Relaxed point defects in Ge2SeS (Pmc21)

Each is one defect in a periodic cell, named by the atoms that it adds and removes. Nearby atoms may have rearranged, and its site needn't be the most stable one. Unless it was free, the lattice is the bulk crystal's, which may come from another functional.

Sb in place of one Se atom (Ge24S12SbSe11, charge -1), loosely relaxed in r2SCAN+rVV10:
48
Lattice="-3.7029 8.9983 0 -11.1088 0 0 0 -4.4991 10.748" pbc="T T T"
Ge -11.038 0.527 0.049
Ge -3.661 0.553 0.028
Ge -11.031 4.925 0.09
Ge -3.659 4.943 0.119
Ge -7.358 4.964 0.082
Ge -5.553 6.159 2.648
Ge -1.885 1.548 2.721
Ge -9.3 1.579 2.686
Ge -5.596 1.588 2.67
Ge -13.042 6.12 2.679
Ge -9.297 6.069 2.659
Se -7.447 -1.217 2.937
Se -3.752 -1.19 2.939
Se -11.143 -1.153 3.023
Se -11.155 3.272 3.002
Se -7.445 3.303 2.952
Se -3.741 3.275 2.964
S -5.581 1.023 5.027
S -9.223 1.054 5.047
S -12.982 5.52 5.035
S -9.28 5.527 5.023
S -5.579 5.563 4.994
S -1.925 1.046 5.081
Ge -7.42 -0.534 5.402
Ge -3.736 -0.541 5.41
Ge -7.414 3.99 5.419
Ge -3.741 3.999 5.439
Ge -11.134 3.981 5.456
Ge -11.122 -0.411 5.66
Ge -13.045 2.905 8.005
Ge -9.18 2.904 7.986
Ge -9.258 -1.552 8.071
Ge -5.554 -1.563 8.057
Ge -1.841 -1.516 8.109
Ge -5.54 2.879 8.076
Sb -11.102 1.096 8.217
Se -7.378 -3.306 8.257
Se -11.108 -3.225 8.321
Se -3.682 -3.228 8.334
Se -7.353 1.19 8.352
Se -3.731 1.175 8.391
S -12.936 3.483 10.341
S -9.193 3.474 10.327
S -9.181 -1.124 10.434
S -5.539 -1.087 10.429
S -5.515 3.502 10.402
S -1.835 -1.118 10.471
Ge -7.336 -3.996 10.705

Sb in place of one Se atom (Ge24S12SbSe11, charge +1), loosely relaxed in r2SCAN+rVV10:
48
Lattice="-3.7029 8.9983 0 -11.1088 0 0 0 -4.4991 10.748" pbc="T T T"
Ge -3.624 4.923 0.191
Ge -7.316 4.981 0.18
Ge -11.036 4.74 0.501
Ge -5.631 6.144 2.602
Ge -5.65 1.61 2.694
Ge -1.929 1.591 2.75
Ge -13.012 6.103 2.667
Ge -9.325 6.114 2.668
Se -3.786 -1.15 2.85
Se -0.05 -1.173 2.85
Ge -9.328 1.594 2.778
Se -7.475 -1.179 2.894
Se -7.49 3.318 3.046
Se -3.781 3.299 2.997
Se -11.199 3.289 3.128
S -5.615 0.999 5.031
S -13.038 5.628 5.036
S -9.311 5.622 5.045
S -5.616 5.655 4.961
S -9.322 0.989 5.107
S -1.929 0.963 5.081
Ge -11.163 -0.627 5.33
Ge -7.456 -0.568 5.384
Ge -3.807 -0.61 5.35
Ge -3.804 4.099 5.421
Ge -7.455 4.09 5.477
Ge -11.179 4.144 5.562
Ge -13.059 2.674 7.543
Ge -5.536 2.786 7.992
Ge -9.15 2.912 7.971
Ge -5.503 -1.395 8.068
Se -7.406 -3.089 8.196
Ge -1.754 -1.466 8.212
Se -11.033 -3.217 8.255
Se -3.62 -3.126 8.262
Ge -9.322 -1.41 8.315
Se -7.379 1.146 8.407
Se -3.716 1.077 8.37
Sb -11.108 1.193 8.655
S -12.647 3.285 10.017
S -5.445 3.494 10.303
S -9.127 3.579 10.267
S -5.511 -1.075 10.487
Ge -10.907 -4.141 10.622
Ge -7.334 -4.005 10.624
S -1.806 -1.217 10.593
Ge -3.58 -3.887 10.71
S -9.178 -1.163 10.652

Sb in place of one Se atom (Ge24S12SbSe11, atomic moments summing to 0.6 μB), loosely relaxed in r2SCAN+rVV10:
48
Lattice="-3.7029 8.9983 0 -11.1088 0 0 0 -4.4991 10.748" pbc="T T T"
Ge -7.326 5.004 0.113
Ge -3.655 4.99 0.141
Ge -11.029 4.873 0.23
Ge -12.992 6.078 2.648
Ge -9.308 6.075 2.649
Ge -5.608 6.103 2.637
Ge -9.293 1.594 2.713
Ge -5.605 1.589 2.699
Ge -1.902 1.589 2.716
Se -7.448 -1.208 2.913
Se -3.764 -1.19 2.9
Se -0.036 -1.193 2.878
Se -7.445 3.296 3.022
Se -3.754 3.292 2.995
Se -11.156 3.274 3.062
S -9.269 0.985 5.042
S -5.582 0.998 5.045
S -1.89 0.983 5.041
S -13.001 5.559 5.018
S -9.29 5.551 5.025
S -5.581 5.587 4.994
Ge -11.131 -0.595 5.344
Ge -7.422 -0.575 5.393
Ge -3.747 -0.578 5.38
Ge -11.151 4.029 5.522
Ge -7.433 4.019 5.485
Ge -3.753 4.017 5.455
Ge -9.155 2.873 7.94
Ge -13.054 2.886 7.973
Ge -5.534 2.879 8.042
Ge -5.543 -1.505 8.052
Ge -9.277 -1.463 8.159
Ge -1.797 -1.464 8.172
Se -11.091 -3.191 8.278
Se -7.399 -3.228 8.267
Se -3.657 -3.186 8.295
Sb -11.101 1.078 8.37
Se -7.34 1.185 8.364
Se -3.729 1.171 8.392
S -12.932 3.472 10.324
S -9.199 3.454 10.29
S -5.518 -1.057 10.444
S -5.512 3.498 10.37
S -9.167 -1.116 10.522
S -1.831 -1.117 10.527
Ge -11.038 -3.966 10.738
Ge -7.327 -4.004 10.703
Ge -3.663 -3.969 10.74
